Relaxed structures from a DFT study of B on S's site in free-standing monolayer 1T-HfS2

They can include metastable forms and reference structures, such as a clean host or a free molecule. Learned potentials proposed many of the starting structures, and made any amorphous part.

A slab (BHf36S71, net moment 1 μB), relaxed in HSE06:
108
Lattice="21.8967 0 0 -10.9484 18.9631 0 0 0 19" pbc="T T F"
S 19.89 1.013 7.93
S 2.011 1.024 7.951
S 16.332 1.053 8.041
S 3.819 4.295 7.994
S 18.07 4.304 7.97
S 5.562 1.054 8.058
S 9.151 1.05 8.086
S 12.74 1.051 8.08
S 10.946 4.247 8.087
S 7.374 4.253 8.072
S 14.518 4.257 8.062
S 5.501 7.401 8.131
S 9.136 7.414 8.12
S 12.76 7.416 8.12
S 16.396 7.407 8.132
S 7.3 10.559 8.14
S 10.95 10.574 8.128
S 1.813 13.648 8.147
S 5.457 13.672 8.132
S 9.124 13.734 8.116
S 12.779 13.735 8.124
S -7.255 16.817 8.079
S -3.629 16.814 8.112
S -0.004 16.816 8.112
S 3.624 16.813 8.097
S 7.259 16.814 8.063
S 10.952 16.959 8.056
S -1.766 7.298 8.2
S 1.768 7.294 8.2
S -3.636 10.505 8.168
S -0.002 10.48 8.175
S 3.634 10.501 8.156
S 14.6 10.563 8.151
S -1.82 13.649 8.157
S -5.457 13.674 8.15
S 0.006 3.962 8.357
Hf 0 0.289 9.395
Hf 2.195 3.09 9.435
Hf 19.697 3.083 9.39
Hf 7.246 18.926 9.437
Hf 5.624 3.162 9.482
Hf 9.166 3.162 9.525
Hf 12.73 3.162 9.52
Hf 16.271 3.163 9.463
Hf 10.948 12.703 9.543
Hf -9.156 15.899 9.507
Hf 9.156 15.899 9.498
Hf -7.248 18.927 9.455
Hf -3.616 18.932 9.506
Hf 0 18.935 9.52
Hf 3.615 18.932 9.492
Hf 3.683 6.306 9.557
Hf 18.217 6.305 9.551
Hf 7.327 6.353 9.557
Hf 10.949 6.355 9.554
Hf 14.571 6.354 9.554
Hf -1.832 9.432 9.6
Hf 1.833 9.431 9.595
Hf 5.487 9.487 9.58
Hf 9.131 9.523 9.561
Hf 12.766 9.523 9.566
Hf 16.411 9.487 9.59
Hf -3.65 12.621 9.601
Hf 0 12.597 9.6
Hf 3.649 12.62 9.584
Hf -7.311 12.679 9.583
Hf 7.311 12.679 9.567
Hf -5.467 15.787 9.574
Hf -1.818 15.769 9.564
Hf 1.817 15.769 9.554
Hf 5.466 15.786 9.554
B -0.004 2.626 9.742
Hf 0.001 6.242 9.746
S 14.552 2.093 10.94
S 18.11 2.06 10.93
S 5.443 17.913 10.936
S -9.166 18.057 10.872
S 9.159 18.057 10.863
S 3.793 2.057 10.957
S 7.35 2.095 10.954
S 10.95 2.093 10.966
S -1.926 5.137 10.968
S 1.927 5.153 10.989
S 5.53 5.24 10.963
S 16.368 5.234 10.953
S 9.143 5.265 10.974
S 12.756 5.264 10.971
S -3.673 8.395 11.014
S 3.675 8.401 11.01
S 7.322 8.439 11.003
S 10.947 8.45 10.995
S 14.574 8.435 11.007
S -1.824 11.545 11.031
S 1.829 11.546 11.023
S -5.492 11.596 11.023
S 5.491 11.599 11.007
S 9.137 11.629 10.993
S 12.755 11.628 11
S -3.64 14.737 11.013
S 0.003 14.726 11.006
S 3.643 14.736 10.997
S -7.331 14.805 10.98
S 7.327 14.804 10.965
S 10.945 14.834 10.955
S -5.442 17.914 10.953
S -1.811 17.899 10.971
S 1.816 17.897 10.963
S 0.001 8.372 11.07

A slab (BHf36S71, net moment 3 μB), relaxed in HSE06:
108
Lattice="21.8967 0 0 -10.9484 18.9631 0 0 0 19" pbc="T T F"
S 1.859 1.035 8.002
S 20.037 1.036 8.005
S -0.001 4.254 8.006
S 10.948 16.831 8.05
S 5.49 1.058 8.089
S 9.128 1.058 8.119
S 12.769 1.058 8.121
S 16.406 1.058 8.092
S 3.672 4.228 8.054
S 7.304 4.217 8.116
S 10.949 4.217 8.129
S 14.594 4.218 8.119
S 18.224 4.228 8.057
S -1.836 7.386 8.094
S 1.834 7.386 8.091
S 5.479 7.376 8.114
S 9.126 7.375 8.13
S 12.772 7.375 8.132
S 16.418 7.375 8.119
S -3.654 10.536 8.12
S -0.001 10.539 8.114
S 3.654 10.536 8.117
S 7.301 10.533 8.123
S 10.949 10.531 8.127
S 14.596 10.532 8.126
S -5.474 13.69 8.117
S -1.825 13.695 8.121
S 1.825 13.696 8.12
S 5.474 13.691 8.115
S 9.124 13.691 8.11
S 12.773 13.69 8.111
S -7.293 16.842 8.087
S 7.293 16.843 8.087
S -3.645 16.855 8.111
S 0 16.858 8.121
S 3.645 16.855 8.112
Hf 0.001 0.016 9.407
Hf -1.815 3.155 9.412
Hf 1.813 3.155 9.408
Hf 3.645 0.003 9.497
Hf 7.297 0 9.541
Hf 14.6 0 9.543
Hf 18.252 0.003 9.498
Hf 5.464 3.156 9.53
Hf 16.431 3.157 9.534
Hf -3.641 6.316 9.535
Hf 0.001 6.317 9.502
Hf 3.642 6.316 9.531
Hf -1.824 9.48 9.543
Hf 1.824 9.48 9.542
Hf 7.301 12.645 9.55
Hf 10.948 12.647 9.549
Hf -9.126 15.813 9.525
Hf -5.476 15.804 9.539
Hf 5.476 15.805 9.539
Hf 9.125 15.815 9.526
Hf 10.948 0.001 9.555
Hf 9.12 3.161 9.556
Hf 12.775 3.161 9.559
Hf 7.295 6.319 9.554
Hf 10.948 6.321 9.566
Hf 14.602 6.32 9.558
Hf -5.473 9.48 9.557
Hf 5.474 9.48 9.553
Hf 9.123 9.482 9.562
Hf 12.773 9.482 9.564
Hf -7.301 12.645 9.553
Hf -3.65 12.642 9.555
Hf 0 12.642 9.553
Hf 3.651 12.642 9.552
Hf -1.825 15.803 9.552
Hf 1.825 15.803 9.552
B 0.001 2.106 10.629
S 3.596 2.114 10.915
S 18.301 2.113 10.918
S -1.804 5.217 10.919
S 1.805 5.217 10.917
S -9.157 17.952 10.913
S 9.157 17.951 10.914
S 7.282 2.107 10.975
S 10.948 2.107 10.99
S 14.614 2.107 10.978
S 5.457 5.258 10.97
S 9.117 5.266 10.992
S 12.778 5.266 10.994
S 16.439 5.258 10.974
S -3.642 8.415 10.978
S 0.001 8.408 10.961
S 3.643 8.414 10.974
S 7.294 8.426 10.99
S 10.948 8.43 10.998
S 14.602 8.426 10.993
S -5.476 11.59 10.987
S -1.824 11.584 10.983
S 1.825 11.583 10.982
S 5.476 11.589 10.984
S 9.124 11.596 10.987
S 12.771 11.596 10.988
S 0 14.75 10.985
S -7.309 14.764 10.971
S -3.655 14.753 10.981
S 3.655 14.752 10.98
S 7.308 14.763 10.97
S 10.948 14.769 10.965
S -5.493 17.92 10.957
S -1.831 17.912 10.982
S 1.83 17.912 10.983
S 5.493 17.919 10.959

A slab (BHf36S71, charge -1, net moment 2 μB), relaxed in r2SCAN+rVV10:
108
Lattice="21.7999 0 0 -10.8999 18.8793 0 0 0 19" pbc="T T F"
S 1.866 1.021 8.006
S 19.939 1.023 8.008
S 0.002 4.214 8.029
S 3.67 4.194 8.048
S 18.125 4.202 8.038
S 5.472 1.037 8.083
S 9.091 1.042 8.109
S 12.71 1.042 8.108
S 16.33 1.038 8.08
S 7.288 4.197 8.09
S 10.9 4.195 8.103
S 14.513 4.198 8.087
S -1.818 7.346 8.082
S 1.82 7.344 8.083
S 5.454 7.345 8.089
S 9.086 7.348 8.095
S 12.713 7.349 8.094
S 16.344 7.348 8.086
S -3.631 10.491 8.106
S 0.001 10.489 8.109
S 3.633 10.49 8.107
S 7.266 10.494 8.103
S 10.9 10.497 8.099
S 14.535 10.495 8.103
S -5.443 13.635 8.112
S -1.814 13.632 8.12
S 1.816 13.632 8.12
S 5.446 13.635 8.111
S 9.083 13.645 8.1
S 12.72 13.644 8.101
S -7.251 16.774 8.093
S -3.625 16.774 8.116
S 0.001 16.776 8.122
S 3.628 16.774 8.114
S 7.257 16.774 8.092
S 10.904 16.807 8.086
Hf 3.618 0.012 9.518
Hf 7.262 0.003 9.548
Hf 14.542 0.004 9.545
Hf 18.186 0.014 9.514
Hf 0.006 0.149 9.525
Hf -1.789 3.101 9.459
Hf 1.777 3.09 9.471
Hf 5.419 3.138 9.501
Hf 9.074 3.144 9.54
Hf 12.722 3.145 9.539
Hf 16.373 3.144 9.495
Hf 0.002 6.259 9.51
Hf 3.626 6.259 9.508
Hf 7.263 6.285 9.523
Hf 10.9 6.292 9.53
Hf 14.536 6.289 9.521
Hf 18.174 6.263 9.501
Hf -5.449 9.435 9.536
Hf -1.817 9.422 9.539
Hf 1.818 9.421 9.54
Hf 5.45 9.433 9.537
Hf 9.083 9.447 9.534
Hf 12.717 9.448 9.532
Hf -7.275 12.606 9.542
Hf 7.277 12.605 9.541
Hf 10.901 12.612 9.529
Hf -9.105 15.791 9.521
Hf 9.108 15.79 9.523
Hf 10.902 0.001 9.556
Hf -3.636 12.582 9.554
Hf 0.001 12.578 9.556
Hf 3.639 12.582 9.554
Hf -5.458 15.738 9.554
Hf -1.818 15.731 9.558
Hf 1.821 15.732 9.558
Hf 5.462 15.739 9.552
B 0 2.123 10.612
S 3.638 2.096 10.946
S 18.168 2.101 10.938
S -1.813 5.207 10.928
S 1.809 5.205 10.932
S 16.353 5.238 10.95
S 7.264 2.103 10.967
S 10.902 2.103 10.982
S 14.54 2.105 10.964
S 5.447 5.237 10.954
S 9.082 5.249 10.971
S 12.719 5.25 10.97
S -3.635 8.369 10.96
S 0.001 8.369 10.963
S 3.636 8.369 10.962
S 7.27 8.387 10.968
S 10.901 8.394 10.969
S 14.531 8.387 10.968
S -5.455 11.531 10.979
S -1.817 11.523 10.985
S 1.82 11.523 10.984
S 5.457 11.532 10.978
S 9.09 11.543 10.973
S 12.712 11.543 10.973
S -7.276 14.692 10.974
S -3.634 14.679 10.991
S 0.002 14.677 10.994
S 3.639 14.68 10.99
S 7.28 14.694 10.972
S 10.901 14.704 10.967
S -5.452 17.836 10.974
S -1.816 17.83 10.991
S 1.82 17.831 10.99
S 5.456 17.838 10.97
S -9.083 17.862 10.957
S 9.089 17.866 10.954

A slab (BHf36S71, charge -1), relaxed in r2SCAN+rVV10:
108
Lattice="21.7999 0 0 -10.8999 18.8793 0 0 0 19" pbc="T T F"
S 2.013 1.02 7.938
S 19.788 1.019 7.933
S 16.256 1.056 8.043
S 3.796 4.275 7.979
S 18.004 4.275 7.97
S 7.221 16.749 8.05
S 10.9 16.892 8.019
S 9.112 1.049 8.085
S 12.685 1.048 8.081
S 5.542 1.058 8.051
S 7.337 4.232 8.07
S 10.898 4.225 8.083
S 14.461 4.232 8.062
S 5.478 7.37 8.119
S 9.095 7.38 8.106
S 12.702 7.38 8.102
S 16.321 7.37 8.111
S -3.614 10.455 8.139
S 3.615 10.454 8.143
S 7.263 10.515 8.123
S 10.899 10.53 8.104
S 14.535 10.516 8.119
S -5.43 13.619 8.118
S -1.805 13.594 8.137
S 1.806 13.592 8.137
S 5.43 13.617 8.118
S 9.079 13.679 8.094
S 12.72 13.68 8.093
S -3.608 16.749 8.096
S -0.001 16.748 8.108
S 3.607 16.747 8.093
S -7.221 16.751 8.054
S -1.754 7.255 8.193
S 1.756 7.255 8.197
S 0.001 10.433 8.161
S 0.002 3.98 8.327
Hf 0 0.333 9.392
Hf 2.161 3.076 9.44
Hf 19.638 3.075 9.433
Hf -7.227 18.859 9.447
Hf 7.225 18.859 9.44
Hf 5.575 3.151 9.487
Hf 9.118 3.15 9.526
Hf 12.681 3.15 9.521
Hf 16.223 3.153 9.477
Hf 3.654 6.26 9.544
Hf 7.285 6.325 9.549
Hf 10.9 6.329 9.546
Hf 14.514 6.326 9.541
Hf 18.147 6.26 9.535
Hf 9.085 9.485 9.544
Hf 12.714 9.486 9.541
Hf -7.276 12.627 9.548
Hf 10.899 12.658 9.517
Hf -9.123 15.849 9.477
Hf 9.122 15.85 9.476
Hf -3.607 18.852 9.507
Hf 0 18.854 9.526
Hf 3.608 18.853 9.501
Hf -5.448 9.437 9.564
Hf -1.818 9.369 9.59
Hf 1.818 9.369 9.594
Hf 5.447 9.437 9.571
Hf 0 12.532 9.592
Hf -3.633 12.56 9.575
Hf 3.632 12.559 9.577
Hf 7.275 12.627 9.55
Hf -5.451 15.724 9.553
Hf -1.813 15.699 9.555
Hf 1.813 15.7 9.554
Hf 5.45 15.724 9.551
B -0.001 2.624 9.738
Hf 0 6.16 9.771
S 10.899 14.775 10.936
S -5.418 17.831 10.948
S 5.418 17.833 10.943
S -9.124 17.979 10.864
S 9.121 17.979 10.861
S 3.769 2.046 10.966
S 18.03 2.047 10.957
S 7.313 2.089 10.96
S 10.901 2.088 10.972
S 14.489 2.089 10.953
S -1.935 5.149 11.008
S 1.932 5.149 11.014
S 5.506 5.223 10.967
S 9.103 5.248 10.974
S 12.7 5.248 10.969
S 16.293 5.222 10.958
S -3.662 8.367 11.007
S 3.66 8.368 11.014
S 7.291 8.406 10.997
S 10.901 8.421 10.982
S 14.51 8.405 10.99
S -5.47 11.55 10.997
S -1.823 11.498 11.017
S 1.821 11.499 11.019
S 5.469 11.552 11.001
S 9.1 11.583 10.978
S 12.7 11.582 10.976
S -7.302 14.74 10.958
S -3.629 14.669 10.996
S 0 14.661 11.002
S 3.629 14.671 10.995
S 7.301 14.742 10.957
S -1.805 17.818 10.973
S 1.806 17.818 10.971
S -0.001 8.34 11.067

A slab (BHf36S71, charge -1, net moment 4 μB), relaxed in r2SCAN+rVV10:
108
Lattice="21.7999 0 0 -10.8999 18.8793 0 0 0 19" pbc="T T F"
S 1.847 1.031 8.003
S 19.95 1.032 8.003
S -0.002 4.232 8
S 5.464 1.053 8.08
S 9.086 1.053 8.111
S 12.713 1.053 8.109
S 16.334 1.054 8.088
S 3.652 4.207 8.051
S 7.269 4.2 8.101
S 10.899 4.2 8.12
S 14.53 4.2 8.106
S 18.146 4.207 8.055
S 5.452 7.345 8.106
S 9.085 7.345 8.118
S 12.714 7.345 8.124
S 16.345 7.344 8.107
S -1.83 7.354 8.083
S 1.827 7.354 8.077
S -3.639 10.491 8.105
S -0.002 10.495 8.103
S 3.638 10.492 8.102
S 7.269 10.49 8.119
S 10.9 10.489 8.117
S 14.529 10.489 8.121
S -5.453 13.632 8.111
S -1.818 13.636 8.108
S 1.816 13.637 8.112
S 5.451 13.632 8.107
S 9.083 13.634 8.111
S 12.715 13.633 8.107
S -7.264 16.768 8.08
S -3.631 16.781 8.105
S 0 16.784 8.106
S 3.629 16.782 8.107
S 7.262 16.768 8.081
S 10.899 16.76 8.055
Hf 0 0.017 9.418
Hf -1.804 3.14 9.421
Hf 1.804 3.14 9.416
Hf 3.63 0.002 9.498
Hf 7.265 0 9.537
Hf 14.535 0 9.541
Hf 18.169 0.001 9.5
Hf 5.441 3.144 9.528
Hf 16.357 3.144 9.533
Hf -3.626 6.289 9.532
Hf 0.001 6.293 9.495
Hf 3.626 6.289 9.528
Hf 7.263 6.293 9.55
Hf -1.815 9.439 9.537
Hf 1.816 9.44 9.535
Hf 5.449 9.439 9.549
Hf -3.634 12.587 9.55
Hf 0.001 12.587 9.547
Hf 3.634 12.587 9.549
Hf -9.086 15.743 9.533
Hf -5.451 15.734 9.539
Hf -1.817 15.733 9.548
Hf 1.817 15.733 9.549
Hf 5.45 15.734 9.54
Hf 9.084 15.744 9.534
Hf 10.9 0 9.551
Hf 9.08 3.148 9.551
Hf 12.718 3.147 9.554
Hf 10.899 6.294 9.561
Hf 14.536 6.293 9.554
Hf -5.45 9.44 9.553
Hf 9.082 9.441 9.561
Hf 12.716 9.441 9.563
Hf -7.269 12.59 9.554
Hf 7.268 12.589 9.553
Hf 10.899 12.591 9.554
B 0.003 2.096 10.642
S 3.582 2.104 10.927
S 18.218 2.103 10.93
S -1.794 5.199 10.925
S 1.796 5.198 10.92
S -9.113 17.873 10.927
S 9.115 17.873 10.925
S 7.252 2.098 10.975
S 10.9 2.098 10.995
S 14.549 2.097 10.979
S 5.434 5.236 10.974
S 9.079 5.242 10.991
S 12.721 5.242 10.997
S 16.367 5.235 10.975
S -3.624 8.377 10.977
S 0.001 8.372 10.965
S 3.627 8.376 10.973
S 7.261 8.387 10.997
S 10.9 8.39 10.999
S 14.539 8.388 11
S -5.449 11.537 10.993
S -1.815 11.531 10.982
S 1.816 11.531 10.985
S 5.45 11.536 10.987
S 9.083 11.542 10.998
S 12.717 11.542 10.994
S -7.273 14.696 10.978
S -3.637 14.687 10.989
S 0.001 14.682 10.985
S 3.638 14.686 10.99
S 7.275 14.696 10.979
S 10.9 14.702 10.982
S -5.465 17.84 10.961
S -1.822 17.833 10.986
S 1.822 17.832 10.984
S 5.466 17.839 10.968

A slab (BHf36S71, charge -1, net moment 2 μB), relaxed in HSE06:
108
Lattice="21.8967 0 0 -10.9484 18.9631 0 0 0 19" pbc="T T F"
S 1.875 1.028 8.016
S 20.024 1.029 8.018
S 0 4.231 8.048
S 5.494 1.043 8.086
S 9.13 1.049 8.107
S 12.766 1.049 8.107
S 16.403 1.044 8.085
S 3.688 4.215 8.056
S 7.319 4.218 8.094
S 10.948 4.216 8.106
S 14.577 4.219 8.094
S 18.205 4.22 8.053
S -1.825 7.374 8.096
S 1.825 7.373 8.096
S 5.478 7.379 8.099
S 9.127 7.382 8.104
S 12.769 7.383 8.104
S 16.417 7.38 8.099
S -3.648 10.534 8.114
S 0 10.53 8.116
S 3.648 10.534 8.114
S 7.298 10.541 8.113
S 10.948 10.544 8.109
S 14.599 10.541 8.113
S -5.47 13.694 8.116
S -1.823 13.689 8.121
S 1.824 13.689 8.12
S 5.47 13.694 8.116
S 9.122 13.707 8.11
S 12.775 13.705 8.11
S -7.287 16.849 8.098
S -3.644 16.848 8.114
S 0 16.85 8.117
S 3.645 16.848 8.114
S 7.288 16.849 8.098
S 10.95 16.886 8.098
Hf 3.633 0.012 9.52
Hf 7.293 0.003 9.541
Hf 10.948 0.001 9.548
Hf 14.604 0.003 9.541
Hf 18.265 0.013 9.519
Hf 0.002 0.16 9.536
Hf 1.79 3.102 9.481
Hf 20.099 3.109 9.475
Hf 5.447 3.154 9.503
Hf 9.115 3.158 9.538
Hf 12.778 3.159 9.537
Hf 16.446 3.156 9.502
Hf 0 6.283 9.525
Hf 3.641 6.286 9.513
Hf 7.295 6.315 9.527
Hf 10.948 6.321 9.535
Hf 14.6 6.316 9.527
Hf 18.254 6.289 9.512
Hf -1.825 9.462 9.545
Hf 1.825 9.462 9.546
Hf 5.473 9.476 9.543
Hf 9.123 9.49 9.539
Hf 12.773 9.49 9.54
Hf 16.423 9.477 9.543
Hf -7.309 12.662 9.547
Hf 7.309 12.662 9.546
Hf 10.949 12.668 9.534
Hf -9.148 15.863 9.527
Hf 9.149 15.863 9.527
Hf -3.654 12.637 9.554
Hf 0 12.632 9.554
Hf 3.654 12.637 9.554
Hf -5.485 15.808 9.552
Hf -1.828 15.801 9.551
Hf 1.828 15.801 9.551
Hf 5.485 15.809 9.552
B -0.002 2.136 10.618
S 3.659 2.105 10.946
S 18.239 2.108 10.944
S -1.824 5.23 10.937
S 1.821 5.229 10.939
S 7.298 2.11 10.961
S 10.948 2.108 10.974
S 14.599 2.111 10.961
S 5.473 5.259 10.955
S 9.123 5.271 10.97
S 12.773 5.271 10.969
S 16.423 5.26 10.954
S -3.652 8.408 10.965
S 0 8.408 10.968
S 3.652 8.407 10.964
S 7.302 8.424 10.97
S 10.948 8.431 10.972
S 14.594 8.424 10.971
S -5.479 11.585 10.979
S -1.826 11.576 10.982
S 1.826 11.576 10.982
S 5.479 11.585 10.978
S 9.129 11.596 10.975
S 12.768 11.596 10.975
S -3.649 14.745 10.984
S 0 14.743 10.984
S 3.65 14.745 10.983
S -7.308 14.759 10.972
S 7.309 14.76 10.972
S 10.949 14.771 10.969
S -9.122 17.943 10.958
S -5.473 17.915 10.968
S -1.824 17.908 10.979
S 1.825 17.908 10.979
S 5.474 17.916 10.967
S 9.125 17.945 10.957

A slab (BHf36S71, charge -1), relaxed in HSE06:
108
Lattice="21.8967 0 0 -10.9484 18.9631 0 0 0 19" pbc="T T F"
S 2.035 1.025 7.928
S 19.86 1.027 7.932
S 5.571 1.06 8.047
S 16.326 1.059 8.048
S 3.814 4.292 7.984
S 18.086 4.29 7.987
S 10.948 16.964 8.016
S 9.155 1.051 8.085
S 12.742 1.05 8.085
S 10.948 4.243 8.085
S 14.525 4.25 8.067
S 7.373 4.251 8.068
S 5.504 7.403 8.121
S 9.136 7.412 8.108
S 12.76 7.412 8.107
S 16.394 7.403 8.12
S 7.296 10.562 8.129
S 10.948 10.574 8.106
S 14.6 10.562 8.126
S -1.812 13.648 8.146
S 1.812 13.648 8.148
S -5.451 13.676 8.125
S 5.451 13.676 8.127
S 9.117 13.738 8.095
S 12.779 13.738 8.094
S -7.248 16.822 8.054
S -3.622 16.818 8.1
S 0 16.817 8.113
S 3.622 16.817 8.101
S 7.247 16.822 8.056
S -1.759 7.281 8.21
S 1.759 7.281 8.211
S -3.626 10.498 8.152
S 0 10.473 8.175
S 3.627 10.498 8.154
S -0.001 3.997 8.323
Hf 0 0.368 9.374
Hf 2.157 3.08 9.442
Hf 19.74 3.081 9.45
Hf -7.261 18.943 9.441
Hf 7.26 18.943 9.444
Hf 5.6 3.164 9.476
Hf 9.159 3.162 9.522
Hf 12.737 3.162 9.521
Hf 16.296 3.164 9.476
Hf 3.668 6.281 9.541
Hf 18.229 6.282 9.542
Hf 7.319 6.352 9.546
Hf 10.949 6.356 9.545
Hf 14.578 6.353 9.544
Hf 9.126 9.528 9.544
Hf 12.77 9.528 9.542
Hf 10.948 12.716 9.511
Hf -9.168 15.927 9.467
Hf 9.167 15.927 9.467
Hf -3.623 18.934 9.501
Hf 0 18.935 9.524
Hf 3.623 18.934 9.502
Hf -1.822 9.4 9.604
Hf 1.822 9.4 9.605
Hf -5.472 9.477 9.569
Hf 5.472 9.477 9.571
Hf -3.648 12.611 9.581
Hf 0 12.583 9.601
Hf 3.648 12.611 9.584
Hf -7.309 12.684 9.55
Hf 7.309 12.684 9.553
Hf -5.475 15.792 9.554
Hf -1.821 15.766 9.557
Hf 1.82 15.766 9.558
Hf 5.474 15.792 9.557
B 0 2.635 9.74
Hf 0 6.157 9.784
S -9.166 18.063 10.847
S 9.167 18.063 10.847
S 7.346 2.097 10.948
S 14.55 2.097 10.948
S 10.949 14.842 10.925
S -5.44 17.909 10.94
S 5.439 17.909 10.942
S 3.791 2.053 10.955
S 10.949 2.096 10.966
S 18.104 2.052 10.958
S -1.954 5.175 11.02
S 1.955 5.173 11.017
S 5.534 5.24 10.958
S 16.362 5.24 10.957
S 9.143 5.269 10.967
S 12.754 5.269 10.966
S -3.683 8.402 11.009
S 3.683 8.401 11.01
S 7.325 8.441 10.992
S 14.572 8.441 10.99
S 10.949 8.457 10.978
S -1.831 11.546 11.022
S 1.83 11.546 11.023
S -5.497 11.6 10.997
S 5.496 11.6 11
S 9.143 11.634 10.973
S 12.754 11.634 10.972
S -3.645 14.733 10.994
S -0.001 14.724 11.003
S 3.644 14.733 10.997
S -7.338 14.807 10.95
S 7.338 14.807 10.952
S -1.813 17.896 10.968
S 1.812 17.896 10.968
S 0 8.369 11.072

A slab (BHf36S71, charge -1), relaxed in HSE06:
108
Lattice="21.8967 0 0 -10.9484 18.9631 0 0 0 19" pbc="T T F"
S 1.865 1.036 8.018
S 20.033 1.036 8.018
S 0 4.224 8.047
S 5.492 1.049 8.09
S 16.405 1.049 8.09
S 9.13 1.052 8.113
S 12.767 1.052 8.113
S 3.692 4.224 8.066
S 7.318 4.218 8.104
S 10.948 4.216 8.117
S 14.578 4.219 8.104
S 18.202 4.225 8.064
S -1.825 7.373 8.095
S 1.825 7.373 8.095
S 5.482 7.38 8.104
S 9.127 7.379 8.111
S 12.769 7.379 8.111
S 16.413 7.381 8.104
S -3.65 10.535 8.111
S 0 10.532 8.11
S 3.65 10.535 8.111
S 7.299 10.538 8.113
S 10.948 10.539 8.11
S 14.597 10.538 8.113
S -5.471 13.694 8.111
S -1.824 13.692 8.115
S 1.824 13.692 8.115
S 5.471 13.694 8.111
S 9.121 13.698 8.103
S 12.775 13.698 8.103
S -7.288 16.851 8.092
S -3.644 16.852 8.112
S 0 16.854 8.116
S 3.644 16.852 8.112
S 7.288 16.851 8.092
S 10.949 16.863 8.083
Hf 3.631 0.013 9.514
Hf 7.292 0.004 9.545
Hf 14.605 0.004 9.544
Hf 18.267 0.014 9.514
Hf 0.001 0.125 9.522
Hf -1.791 3.115 9.491
Hf 1.789 3.113 9.493
Hf 5.447 3.158 9.513
Hf 9.116 3.16 9.548
Hf 12.78 3.16 9.548
Hf 16.448 3.159 9.514
Hf 0 6.286 9.526
Hf 3.64 6.288 9.517
Hf 7.295 6.316 9.536
Hf 10.948 6.32 9.545
Hf 14.601 6.317 9.536
Hf 18.256 6.289 9.516
Hf -5.473 9.475 9.544
Hf -1.826 9.464 9.541
Hf 1.825 9.464 9.541
Hf 5.472 9.475 9.544
Hf 9.122 9.488 9.543
Hf 12.774 9.488 9.543
Hf -3.654 12.638 9.549
Hf 0 12.634 9.547
Hf 3.654 12.638 9.549
Hf -7.307 12.659 9.542
Hf 7.307 12.659 9.542
Hf 10.948 12.663 9.531
Hf -5.484 15.809 9.546
Hf -1.828 15.802 9.548
Hf 1.828 15.802 9.548
Hf 5.484 15.809 9.546
Hf -9.146 15.852 9.517
Hf 9.146 15.852 9.517
Hf 10.948 0.002 9.552
B -0.001 2.131 10.59
S -1.822 5.244 10.945
S 1.821 5.243 10.946
S 3.654 2.101 10.951
S 7.296 2.109 10.969
S 10.948 2.107 10.982
S 14.601 2.109 10.969
S 18.243 2.102 10.951
S 5.471 5.262 10.964
S 9.122 5.271 10.98
S 12.774 5.271 10.98
S 16.425 5.263 10.963
S -3.651 8.415 10.965
S 0 8.412 10.964
S 3.65 8.414 10.965
S 7.301 8.427 10.976
S 10.948 8.433 10.978
S 14.596 8.427 10.976
S -5.478 11.588 10.976
S -1.825 11.579 10.976
S 1.825 11.579 10.977
S 5.478 11.588 10.976
S 9.128 11.597 10.974
S 12.768 11.597 10.974
S -3.651 14.747 10.979
S 0 14.743 10.979
S 3.651 14.747 10.979
S -7.308 14.758 10.966
S 7.308 14.759 10.966
S 10.949 14.768 10.962
S -9.124 17.934 10.952
S -5.479 17.914 10.965
S -1.826 17.907 10.98
S 1.826 17.907 10.98
S 5.479 17.914 10.964
S 9.125 17.935 10.952
